Relaxed structures from a DFT study of Mo(PhEt) adsorbed on Mo(321)

They can include metastable forms and reference structures, such as a clean host or a free molecule. Learned potentials proposed many of the starting structures, and made any amorphous part.

A slab (C8H10Mo67), relaxed in rev-vdW-DF2 with the first 30 atoms held:
85
Lattice="9.9571 0 0 -1.9914 11.1768 0 0 0 27.5" pbc="T T F"
Mo 0 0 6
Mo 7.966 1.863 6
Mo 5.974 3.726 6
Mo 3.983 5.588 6
Mo 1.991 7.451 6
Mo 0 9.314 6
Mo 2.987 0.532 6.841
Mo 0.996 2.395 6.841
Mo 8.961 4.258 6.841
Mo 6.97 6.121 6.841
Mo 4.978 7.983 6.841
Mo 2.987 9.846 6.841
Mo 5.974 1.065 7.683
Mo 3.983 2.927 7.683
Mo 1.991 4.79 7.683
Mo 0 6.653 7.683
Mo 7.966 8.516 7.683
Mo 5.974 10.379 7.683
Mo 8.961 1.597 8.525
Mo 6.97 3.46 8.525
Mo 4.978 5.322 8.525
Mo 2.987 7.185 8.525
Mo 0.996 9.048 8.525
Mo -0.996 10.911 8.525
Mo 3.983 0.266 9.366
Mo 1.991 2.129 9.366
Mo 0 3.992 9.366
Mo 7.966 5.854 9.366
Mo 5.974 7.717 9.366
Mo 3.983 9.58 9.366
Mo 6.981 0.796 10.227
Mo 4.999 2.661 10.217
Mo 3.008 4.52 10.22
Mo 1.02 6.377 10.213
Mo -0.98 8.237 10.209
Mo 6.978 10.102 10.184
Mo 0.033 1.312 11.056
Mo 8.007 3.175 11.063
Mo 6.015 5.035 11.061
Mo 4.027 6.896 11.075
Mo 2.031 8.758 11.076
Mo 0.04 10.616 11.061
Mo 3.028 1.835 11.916
Mo 1.028 3.7 11.909
Mo -0.96 5.575 11.925
Mo 7.001 7.44 11.901
Mo 4.999 9.309 11.871
Mo 3.026 11.171 11.896
Mo 7.974 0.525 12.737
Mo 7.956 9.867 12.701
Mo 5.983 2.415 12.784
Mo 4.001 4.246 12.771
Mo 2.024 6.099 12.773
Mo 0.06 7.93 12.791
Mo 0.954 1.064 13.536
Mo 8.94 2.93 13.483
Mo 6.934 4.805 13.481
Mo 4.982 6.665 13.468
Mo 3.012 8.532 13.477
Mo 0.977 10.377 13.524
Mo 3.954 1.582 14.24
Mo 1.959 3.418 14.227
Mo -0.024 5.282 14.238
Mo 3.97 10.902 14.216
Mo 7.977 7.194 14.362
Mo 5.998 9.047 14.351
Mo -1.035 9.566 14.962
C 6.674 7.76 16.413
C 6.059 10.132 16.513
H 6.353 6.723 16.559
C 5.65 8.773 16.551
C 8.068 8.09 16.745
H 1.257 9.045 16.727
C 7.462 10.462 16.714
H 5.321 10.923 16.694
H 4.623 8.489 16.781
H 9.702 0.332 16.91
C -1.557 9.457 17.102
H -1.27 7.294 17.165
C 0.888 8.956 17.763
H -0.136 10.864 17.846
H 0.716 7.888 17.966
C -0.374 9.796 17.988
H 1.691 9.296 18.433
H -0.695 9.696 19.043

A slab (C8H10Mo67), relaxed in rev-vdW-DF2 with the first 30 atoms held:
85
Lattice="9.9571 0 0 -1.9914 11.1768 0 0 0 27.5" pbc="T T F"
Mo 0 0 6
Mo 7.966 1.863 6
Mo 5.974 3.726 6
Mo 3.983 5.588 6
Mo 1.991 7.451 6
Mo 0 9.314 6
Mo 2.987 0.532 6.841
Mo 0.996 2.395 6.841
Mo 8.961 4.258 6.841
Mo 6.97 6.121 6.841
Mo 4.978 7.983 6.841
Mo 2.987 9.846 6.841
Mo 5.974 1.065 7.683
Mo 3.983 2.927 7.683
Mo 1.991 4.79 7.683
Mo 0 6.653 7.683
Mo 7.966 8.516 7.683
Mo 5.974 10.379 7.683
Mo 8.961 1.597 8.525
Mo 6.97 3.46 8.525
Mo 4.978 5.322 8.525
Mo 2.987 7.185 8.525
Mo 0.996 9.048 8.525
Mo -0.996 10.911 8.525
Mo 3.983 0.266 9.366
Mo 1.991 2.129 9.366
Mo 0 3.992 9.366
Mo 7.966 5.854 9.366
Mo 5.974 7.717 9.366
Mo 3.983 9.58 9.366
Mo 6.991 0.793 10.22
Mo 5.001 2.653 10.22
Mo 3.008 4.511 10.212
Mo 1.013 6.376 10.199
Mo -0.984 8.245 10.22
Mo 6.989 10.11 10.217
Mo 0.038 1.307 11.072
Mo 8.008 3.17 11.078
Mo 6.009 5.035 11.078
Mo 4.025 6.888 11.073
Mo 2.028 8.763 11.058
Mo 0.039 10.624 11.063
Mo 3.027 1.836 11.906
Mo 1.028 3.697 11.908
Mo -0.978 5.577 11.887
Mo 7.011 7.435 11.899
Mo 5.019 9.284 11.913
Mo 3.029 11.151 11.907
Mo 1.981 6.129 12.699
Mo 0.013 7.99 12.746
Mo 7.987 0.528 12.774
Mo 5.997 2.386 12.78
Mo 4.015 4.237 12.8
Mo 7.984 9.859 12.777
Mo 0.961 1.065 13.498
Mo 8.96 2.953 13.498
Mo 6.967 4.809 13.489
Mo 2.956 8.514 13.527
Mo 0.975 10.392 13.484
Mo 4.956 6.644 13.551
Mo 3.963 1.544 14.237
Mo 0.015 5.373 14.237
Mo 7.944 7.175 14.214
Mo 5.949 9.027 14.226
Mo 3.968 10.87 14.222
Mo 2.034 3.411 14.259
Mo 2.745 5.883 15.101
H 4.679 2.948 16.371
H 5.88 4.236 16.39
C 5.002 3.848 16.938
C 2.529 4.464 16.918
C 3.904 4.868 16.907
C 4.194 6.26 16.922
H 5.235 6.588 16.881
H 3.394 8.29 16.942
H 2.282 3.394 16.967
C 1.48 5.434 17.012
C 1.793 6.817 17.038
C 3.151 7.227 16.969
H 0.44 5.098 17.088
H 0.996 7.56 17.064
H 6.191 2.686 18.339
C 5.393 3.442 18.362
H 4.534 3.017 18.903
H 5.756 4.31 18.932

A slab (C8H10Mo67), relaxed in rev-vdW-DF2 with the first 30 atoms held:
85
Lattice="9.9571 0 0 -1.9914 11.1768 0 0 0 27.5" pbc="T T F"
Mo 0 0 6
Mo 7.966 1.863 6
Mo 5.974 3.726 6
Mo 3.983 5.588 6
Mo 1.991 7.451 6
Mo 0 9.314 6
Mo 2.987 0.532 6.841
Mo 0.996 2.395 6.841
Mo 8.961 4.258 6.841
Mo 6.97 6.121 6.841
Mo 4.978 7.983 6.841
Mo 2.987 9.846 6.841
Mo 5.974 1.065 7.683
Mo 3.983 2.927 7.683
Mo 1.991 4.79 7.683
Mo 0 6.653 7.683
Mo 7.966 8.516 7.683
Mo 5.974 10.379 7.683
Mo 8.961 1.597 8.525
Mo 6.97 3.46 8.525
Mo 4.978 5.322 8.525
Mo 2.987 7.185 8.525
Mo 0.996 9.048 8.525
Mo -0.996 10.911 8.525
Mo 3.983 0.266 9.366
Mo 1.991 2.129 9.366
Mo 0 3.992 9.366
Mo 7.966 5.854 9.366
Mo 5.974 7.717 9.366
Mo 3.983 9.58 9.366
Mo 6.981 0.8 10.223
Mo 4.999 2.664 10.221
Mo 3.008 4.515 10.225
Mo 1.016 6.365 10.213
Mo -0.974 8.236 10.21
Mo 6.983 10.104 10.195
Mo 0.036 1.31 11.06
Mo 8.011 3.182 11.064
Mo 6.016 5.034 11.076
Mo 4.025 6.89 11.075
Mo 2.031 8.754 11.068
Mo 0.029 10.62 11.064
Mo 3.025 1.837 11.911
Mo 1.037 3.689 11.912
Mo -0.969 5.588 11.941
Mo 6.989 7.449 11.886
Mo 4.987 9.313 11.888
Mo 3.022 11.166 11.893
Mo 7.968 0.542 12.75
Mo 0.081 7.955 12.744
Mo 7.935 9.846 12.679
Mo 5.992 2.419 12.777
Mo 4.002 4.25 12.786
Mo 2.009 6.088 12.798
Mo 8.954 2.949 13.484
Mo 6.94 4.807 13.472
Mo 4.992 6.69 13.483
Mo 2.997 8.522 13.472
Mo 0.978 10.357 13.535
Mo 0.957 1.011 13.55
Mo 3.934 1.571 14.231
Mo 1.965 3.39 14.244
Mo 5.933 9.109 14.232
Mo 3.938 10.909 14.211
Mo -0.006 5.25 14.278
Mo 8.041 7.279 14.397
Mo -1.081 9.568 15.048
C -0.757 6.577 16.244
H 1.184 7.599 16.308
H -0.31 5.575 16.479
C 0.116 7.74 16.485
C 7.79 6.754 16.552
H 7.127 5.905 16.716
C 7.326 8.094 16.741
H 2.471 9.449 16.664
H 6.25 8.24 16.898
C -0.323 8.903 17.135
C 8.218 9.156 17.165
H 0.465 10.908 17.156
C 2.096 9.592 17.693
C 0.616 9.951 17.699
H 7.812 10.014 17.704
H 2.685 10.403 18.144
H 2.292 8.669 18.26
H 0.283 10.156 18.733

A slab (C8H10Mo67), relaxed in rev-vdW-DF2 with the first 30 atoms held:
85
Lattice="9.9571 0 0 -1.9914 11.1768 0 0 0 27.5" pbc="T T F"
Mo 0 0 6
Mo 7.966 1.863 6
Mo 5.974 3.726 6
Mo 3.983 5.588 6
Mo 1.991 7.451 6
Mo 0 9.314 6
Mo 2.987 0.532 6.841
Mo 0.996 2.395 6.841
Mo 8.961 4.258 6.841
Mo 6.97 6.121 6.841
Mo 4.978 7.983 6.841
Mo 2.987 9.846 6.841
Mo 5.974 1.065 7.683
Mo 3.983 2.927 7.683
Mo 1.991 4.79 7.683
Mo 0 6.653 7.683
Mo 7.966 8.516 7.683
Mo 5.974 10.379 7.683
Mo 8.961 1.597 8.525
Mo 6.97 3.46 8.525
Mo 4.978 5.322 8.525
Mo 2.987 7.185 8.525
Mo 0.996 9.048 8.525
Mo -0.996 10.911 8.525
Mo 3.983 0.266 9.366
Mo 1.991 2.129 9.366
Mo 0 3.992 9.366
Mo 7.966 5.854 9.366
Mo 5.974 7.717 9.366
Mo 3.983 9.58 9.366
Mo 6.982 0.793 10.22
Mo 4.997 2.659 10.217
Mo 3.008 4.519 10.22
Mo 1.018 6.379 10.22
Mo -0.974 8.237 10.212
Mo 6.988 10.101 10.199
Mo 0.037 1.311 11.058
Mo 8.005 3.173 11.062
Mo 6.012 5.033 11.071
Mo 4.025 6.896 11.078
Mo 2.028 8.761 11.078
Mo 0.042 10.614 11.073
Mo 3.027 1.834 11.913
Mo 1.038 3.7 11.906
Mo -0.955 5.561 11.906
Mo 7.004 7.424 11.91
Mo 4.997 9.304 11.889
Mo 3.029 11.161 11.898
Mo 7.978 0.54 12.745
Mo 7.955 9.854 12.702
Mo 5.992 2.409 12.777
Mo 4.005 4.255 12.774
Mo 2.015 6.112 12.78
Mo 0.034 7.962 12.798
Mo 0.963 1.063 13.528
Mo 8.94 2.939 13.484
Mo 6.934 4.792 13.498
Mo 4.98 6.677 13.496
Mo 2.985 8.536 13.492
Mo 0.97 10.371 13.547
Mo 3.958 1.577 14.225
Mo 1.975 3.421 14.222
Mo -0.022 5.269 14.232
Mo 5.993 9.104 14.235
Mo 3.961 10.904 14.213
Mo 8.014 7.139 14.261
Mo -1.228 9.604 15.105
H 1.157 7.017 16.346
H 2.138 8.482 16.309
H 1.147 10.707 16.843
H 1.052 0.919 16.91
C 1.352 7.96 16.892
C -1.184 8.181 16.948
C 0.107 8.798 16.892
C 0.172 10.218 16.901
C -1.011 11.008 16.947
H -1.253 7.088 17.002
C 7.673 10.386 17.047
C 7.589 8.97 17.067
H 6.768 10.992 17.094
H 6.619 8.473 17.17
H 2.767 7.033 18.255
C 1.863 7.658 18.304
H 2.113 8.584 18.843
H 1.107 7.118 18.893

A slab (C8H10Mo67), relaxed in rev-vdW-DF2 with the first 30 atoms held:
85
Lattice="9.9571 0 0 -1.9914 11.1768 0 0 0 27.5" pbc="T T F"
Mo 0 0 6
Mo 7.966 1.863 6
Mo 5.974 3.726 6
Mo 3.983 5.588 6
Mo 1.991 7.451 6
Mo 0 9.314 6
Mo 2.987 0.532 6.841
Mo 0.996 2.395 6.841
Mo 8.961 4.258 6.841
Mo 6.97 6.121 6.841
Mo 4.978 7.983 6.841
Mo 2.987 9.846 6.841
Mo 5.974 1.065 7.683
Mo 3.983 2.927 7.683
Mo 1.991 4.79 7.683
Mo 0 6.653 7.683
Mo 7.966 8.516 7.683
Mo 5.974 10.379 7.683
Mo 8.961 1.597 8.525
Mo 6.97 3.46 8.525
Mo 4.978 5.322 8.525
Mo 2.987 7.185 8.525
Mo 0.996 9.048 8.525
Mo -0.996 10.911 8.525
Mo 3.983 0.266 9.366
Mo 1.991 2.129 9.366
Mo 0 3.992 9.366
Mo 7.966 5.854 9.366
Mo 5.974 7.717 9.366
Mo 3.983 9.58 9.366
Mo 6.99 0.796 10.216
Mo 4.999 2.658 10.222
Mo 3.007 4.519 10.219
Mo 1.012 6.374 10.208
Mo -0.987 8.24 10.181
Mo 6.984 10.11 10.223
Mo 0.046 1.312 11.057
Mo 8.004 3.17 11.065
Mo 6.016 5.026 11.078
Mo 4.022 6.895 11.079
Mo 2.031 8.748 11.058
Mo 0.035 10.624 11.056
Mo 3.021 1.84 11.905
Mo 1.025 3.725 11.931
Mo -0.986 5.577 11.895
Mo 6.993 7.44 11.866
Mo 5.023 9.3 11.893
Mo 3.029 11.146 11.914
Mo -0.005 7.988 12.688
Mo 7.982 9.831 12.74
Mo 7.98 0.541 12.779
Mo 5.991 2.384 12.771
Mo 4.007 4.242 12.777
Mo 2.043 6.105 12.82
Mo 0.982 1.063 13.485
Mo 8.937 2.904 13.47
Mo 6.977 4.8 13.481
Mo 5.001 6.663 13.476
Mo 2.969 8.507 13.537
Mo 0.972 10.373 13.517
Mo 3.953 1.553 14.23
Mo 1.976 3.407 14.235
Mo 5.944 9.034 14.189
Mo 3.95 10.89 14.236
Mo 8.017 7.202 14.35
Mo -0.002 5.277 14.39
Mo 0.9 7.705 14.994
H 7.282 4.759 16.345
C 8.066 5.524 16.353
H 1.362 9.166 16.391
C 7.686 6.886 16.54
C -0.532 5.098 16.579
C -1.229 7.875 16.653
H -0.347 4.055 16.844
H 6.646 7.128 16.763
C 0.464 6.098 16.904
H -1.513 8.911 16.851
C 0.109 7.468 17.042
H 1.435 5.753 17.259
H 2.97 7.435 17.398
C 1.096 8.554 17.358
H 0.584 9.354 17.92
C 2.407 8.147 18.02
H 3.048 9.028 18.162
H 2.22 7.686 19.001

A slab (C8H10Mo67), relaxed in rev-vdW-DF2 with the first 30 atoms held:
85
Lattice="9.9571 0 0 -1.9914 11.1768 0 0 0 27.5" pbc="T T F"
Mo 0 0 6
Mo 7.966 1.863 6
Mo 5.974 3.726 6
Mo 3.983 5.588 6
Mo 1.991 7.451 6
Mo 0 9.314 6
Mo 2.987 0.532 6.841
Mo 0.996 2.395 6.841
Mo 8.961 4.258 6.841
Mo 6.97 6.121 6.841
Mo 4.978 7.983 6.841
Mo 2.987 9.846 6.841
Mo 5.974 1.065 7.683
Mo 3.983 2.927 7.683
Mo 1.991 4.79 7.683
Mo 0 6.653 7.683
Mo 7.966 8.516 7.683
Mo 5.974 10.379 7.683
Mo 8.961 1.597 8.525
Mo 6.97 3.46 8.525
Mo 4.978 5.322 8.525
Mo 2.987 7.185 8.525
Mo 0.996 9.048 8.525
Mo -0.996 10.911 8.525
Mo 3.983 0.266 9.366
Mo 1.991 2.129 9.366
Mo 0 3.992 9.366
Mo 7.966 5.854 9.366
Mo 5.974 7.717 9.366
Mo 3.983 9.58 9.366
Mo 6.994 0.798 10.217
Mo 5.001 2.661 10.207
Mo 3.007 4.518 10.212
Mo 1.005 6.383 10.187
Mo -0.989 8.248 10.212
Mo 6.985 10.115 10.219
Mo 0.033 1.317 11.067
Mo 7.999 3.183 11.07
Mo 6.008 5.056 11.088
Mo 4.036 6.888 11.072
Mo 2.032 8.757 11.063
Mo 0.039 10.619 11.057
Mo 3.026 1.831 11.905
Mo 1.032 3.712 11.893
Mo -0.966 5.588 11.889
Mo 6.997 7.455 11.872
Mo 5.002 9.284 11.895
Mo 3.032 11.159 11.899
Mo 1.982 6.123 12.726
Mo 7.979 0.512 12.776
Mo 6.003 2.397 12.767
Mo 4.042 4.216 12.753
Mo 0 7.995 12.759
Mo 7.994 9.877 12.761
Mo 0.955 1.06 13.489
Mo 8.961 2.938 13.484
Mo 2.964 8.546 13.5
Mo 0.971 10.4 13.49
Mo 7.007 4.8 13.556
Mo 4.981 6.639 13.671
Mo 3.953 1.553 14.221
Mo 0.026 5.323 14.241
Mo 3.959 10.884 14.228
Mo 2.016 3.474 14.27
Mo 8.024 7.235 14.259
Mo 5.926 9.06 14.282
Mo 2.916 5.684 14.978
C 6.19 5.214 15.718
H 5.932 4.158 15.879
C 5.066 6.164 15.962
C 5.437 7.596 16.031
C 7.541 5.613 16.095
C 6.834 7.985 16.266
H 8.25 4.83 16.393
C 7.835 6.963 16.459
H 4.672 8.229 16.5
H 7.027 8.954 16.744
H 3.765 4.686 16.934
H -1.186 7.202 16.968
C 4.096 5.745 17.08
H 3.167 6.399 17.067
C 4.691 5.867 18.488
H 5.581 5.225 18.569
H 4.993 6.903 18.692
H 3.962 5.554 19.248

A slab (C8H10Mo67), relaxed in rev-vdW-DF2 with the first 30 atoms held:
85
Lattice="9.9571 0 0 -1.9914 11.1768 0 0 0 27.5" pbc="T T F"
Mo 0 0 6
Mo 7.966 1.863 6
Mo 5.974 3.726 6
Mo 3.983 5.588 6
Mo 1.991 7.451 6
Mo 0 9.314 6
Mo 2.987 0.532 6.841
Mo 0.996 2.395 6.841
Mo 8.961 4.258 6.841
Mo 6.97 6.121 6.841
Mo 4.978 7.983 6.841
Mo 2.987 9.846 6.841
Mo 5.974 1.065 7.683
Mo 3.983 2.927 7.683
Mo 1.991 4.79 7.683
Mo 0 6.653 7.683
Mo 7.966 8.516 7.683
Mo 5.974 10.379 7.683
Mo 8.961 1.597 8.525
Mo 6.97 3.46 8.525
Mo 4.978 5.322 8.525
Mo 2.987 7.185 8.525
Mo 0.996 9.048 8.525
Mo -0.996 10.911 8.525
Mo 3.983 0.266 9.366
Mo 1.991 2.129 9.366
Mo 0 3.992 9.366
Mo 7.966 5.854 9.366
Mo 5.974 7.717 9.366
Mo 3.983 9.58 9.366
Mo 6.985 0.798 10.22
Mo 5.002 2.659 10.21
Mo 3.008 4.514 10.211
Mo 1.018 6.385 10.213
Mo -0.99 8.247 10.174
Mo 6.981 10.112 10.238
Mo 0.035 1.312 11.033
Mo 0.028 10.63 11.041
Mo 8.014 3.171 11.079
Mo 6.018 5.025 11.074
Mo 4.018 6.895 11.072
Mo 2.022 8.775 11.069
Mo 3.003 1.852 11.876
Mo 1.021 3.71 11.891
Mo -0.947 5.59 11.899
Mo 7.001 7.423 11.888
Mo 5.019 9.291 11.898
Mo 3.042 11.151 11.924
Mo 0.006 8.02 12.72
Mo 7.96 9.84 12.723
Mo 8.003 0.544 12.79
Mo 6.019 2.376 12.781
Mo 3.999 4.221 12.775
Mo 2.035 6.056 12.799
Mo 1.06 1.097 13.527
Mo 8.964 2.968 13.464
Mo 6.964 4.821 13.521
Mo 4.987 6.628 13.496
Mo 2.97 8.461 13.539
Mo 0.941 10.414 13.668
Mo 5.953 8.998 14.201
Mo 4.085 1.624 14.26
Mo 0.025 5.384 14.26
Mo 7.95 7.162 14.255
Mo 3.995 10.839 14.255
Mo 1.972 3.393 14.352
Mo 0.939 7.877 14.932
C -0.493 11.135 15.597
C 0.729 10.347 15.844
H -1.427 10.591 15.769
C 1.433 1.413 15.859
C 1.956 11.144 16.056
C 2.676 2.129 16.242
H 1.895 4.219 16.263
C 3.876 1.353 16.446
H 0.512 1.734 16.359
H 2.837 10.58 16.419
H 4.494 4.272 16.528
H 0.604 9.445 16.508
C 2.502 3.48 16.914
H 4.736 1.798 16.952
C 3.769 4.201 17.354
H 3.531 5.225 17.675
H 1.796 3.365 17.759
H 4.243 3.683 18.201
